Relaxed structures from a DFT study of interstitial C in AlN (P63mc)

They can include metastable forms, forms that only their symmetry keeps from distorting, and reference structures, such as a clean host or a free molecule. Many lattices were held, and may come from another functional. Learned potentials proposed many of the starting structures, and made any amorphous part.

A supercell with the defect (80 Al, 1 C and 80 N atoms, charge +2), relaxed in r2SCAN:
161
Lattice="-12.4285 0 0 6.2142 -5.3817 9.9579 -1.5536 13.4542 0" pbc="T T T"
Al -12.433 1.78 0.01
Al -6.216 1.796 0.015
Al -3.111 1.802 0.026
Al -4.661 4.481 0.002
Al -6.2 7.169 0.006
Al -3.121 7.17 0.007
Al -7.763 9.881 0.021
Al -4.661 9.866 0.02
Al -1.557 9.882 0.018
Al -12.423 12.563 0.011
Al -9.322 12.561 0.015
Al -6.214 12.565 0.024
Al -3.111 12.56 0.022
Al -10.874 6.276 1.716
N -10.875 4.412 1.785
N -9.261 7.212 1.789
N -0.059 7.211 1.79
N -10.872 -0.898 1.905
N -7.768 -0.899 1.911
N -4.659 -0.891 1.916
N -1.558 -0.897 1.915
N -9.316 1.786 1.899
N -6.216 1.795 1.911
N -3.108 1.799 1.918
N -0.003 1.787 1.908
N -7.774 4.488 1.897
N -4.661 4.482 1.904
N -1.547 4.489 1.899
N -6.211 7.173 1.903
N -3.111 7.173 1.903
N -10.875 9.858 1.897
N -7.767 9.872 1.914
N -4.661 9.867 1.912
N -1.555 9.871 1.911
Al -10.872 0.893 2.486
Al -7.763 0.894 2.493
Al -4.661 0.902 2.502
Al -1.561 0.896 2.495
Al -9.321 3.578 2.461
Al -6.215 3.586 2.491
Al -3.107 3.59 2.494
Al 0.001 3.58 2.465
Al -7.764 6.282 2.465
Al -4.661 6.273 2.484
Al -1.558 6.283 2.466
Al -9.317 8.973 2.469
Al -6.212 8.968 2.49
Al -3.109 8.97 2.49
Al -0.005 8.974 2.47
Al -10.875 11.659 2.49
Al -7.764 11.669 2.496
Al -4.664 11.662 2.502
Al -1.554 11.668 2.49
C -10.874 6.276 3.638
N -9.322 -1.801 4.39
N -6.208 -1.783 4.398
N -3.112 -1.795 4.404
N 0.001 -1.782 4.386
N -7.758 0.895 4.396
N -4.66 0.904 4.407
N -1.565 0.897 4.397
N 1.556 0.9 4.389
N -9.325 3.586 4.379
N -6.221 3.59 4.398
N -3.099 3.592 4.4
N 0.005 3.587 4.381
N -7.771 6.284 4.383
N -4.66 6.272 4.382
N -1.55 6.285 4.383
N -9.32 8.97 4.385
N -6.217 8.963 4.391
N -3.102 8.967 4.392
N -0.003 8.971 4.386
N 1.551 6.282 4.828
Al -7.77 -0.901 4.974
Al -4.657 -0.887 4.992
Al -1.556 -0.899 4.974
Al 1.556 -0.897 4.979
Al -9.306 1.765 4.972
Al -6.21 1.793 4.99
Al -3.112 1.796 4.991
Al -0.014 1.764 4.971
Al -7.766 4.483 4.985
Al -4.661 4.483 4.974
Al -1.554 4.485 4.986
Al -6.185 7.174 4.977
Al -3.136 7.176 4.977
Al -7.748 9.894 4.973
Al -4.661 9.864 4.978
Al -1.571 9.9 4.977
Al 1.553 9.875 4.993
Al 1.554 4.209 5.128
Al -9.085 7.316 5.13
Al -0.237 7.317 5.132
N -6.22 -3.599 6.869
N -3.106 -3.601 6.872
N 0.005 -3.59 6.876
N 3.106 -3.593 6.888
N -7.776 -0.903 6.867
N -4.66 -0.893 6.912
N -1.546 -0.903 6.867
N 1.554 -0.895 6.877
N -6.211 1.794 6.911
N -3.11 1.794 6.911
N 0.005 1.802 6.868
N 3.103 1.803 6.868
N -7.779 4.493 6.878
N -4.661 4.495 6.867
N -1.541 4.494 6.879
N 1.554 4.464 6.945
N -9.305 7.188 6.945
N -6.219 7.171 6.876
N -3.102 7.171 6.875
N -0.019 7.19 6.947
Al -6.231 -1.804 7.447
Al -3.088 -1.81 7.444
Al -7.784 0.885 7.446
Al -1.537 0.884 7.446
Al -6.213 3.609 7.448
Al -3.108 3.609 7.448
Al 0.004 -1.793 7.47
Al 3.102 -1.791 7.472
Al -4.66 0.897 7.489
Al 1.554 0.895 7.467
Al -0.024 3.573 7.514
Al 3.131 3.573 7.513
Al -7.745 6.27 7.516
Al -4.66 6.284 7.472
Al -1.577 6.27 7.518
Al 1.552 6.28 7.512
Al -6.213 8.968 7.47
Al -3.104 8.967 7.471
Al -0.002 9.002 7.521
Al 3.105 8.999 7.518
N -6.243 -1.819 9.338
N -3.077 -1.819 9.336
N -1.521 0.884 9.336
N 4.628 0.885 9.337
N -6.221 3.628 9.338
N -3.1 3.628 9.339
N -4.662 -4.483 9.369
N -1.544 -4.491 9.369
N 1.555 -4.478 9.398
N 4.652 -4.483 9.395
N 0.005 -1.798 9.369
N 3.103 -1.796 9.371
N 1.554 0.895 9.366
N -0.005 3.586 9.394
N 3.112 3.587 9.393
N -7.768 6.286 9.394
N -4.659 6.289 9.369
N -1.552 6.284 9.396
N 1.552 6.278 9.388
N -4.66 0.898 9.494
Al -4.659 -1.008 9.848
Al -1.543 -0.905 9.948
Al 4.651 -0.903 9.95
Al -3.013 1.85 9.852
Al -6.308 1.85 9.852
Al -3.096 -3.606 9.954
Al -4.66 4.5 9.951
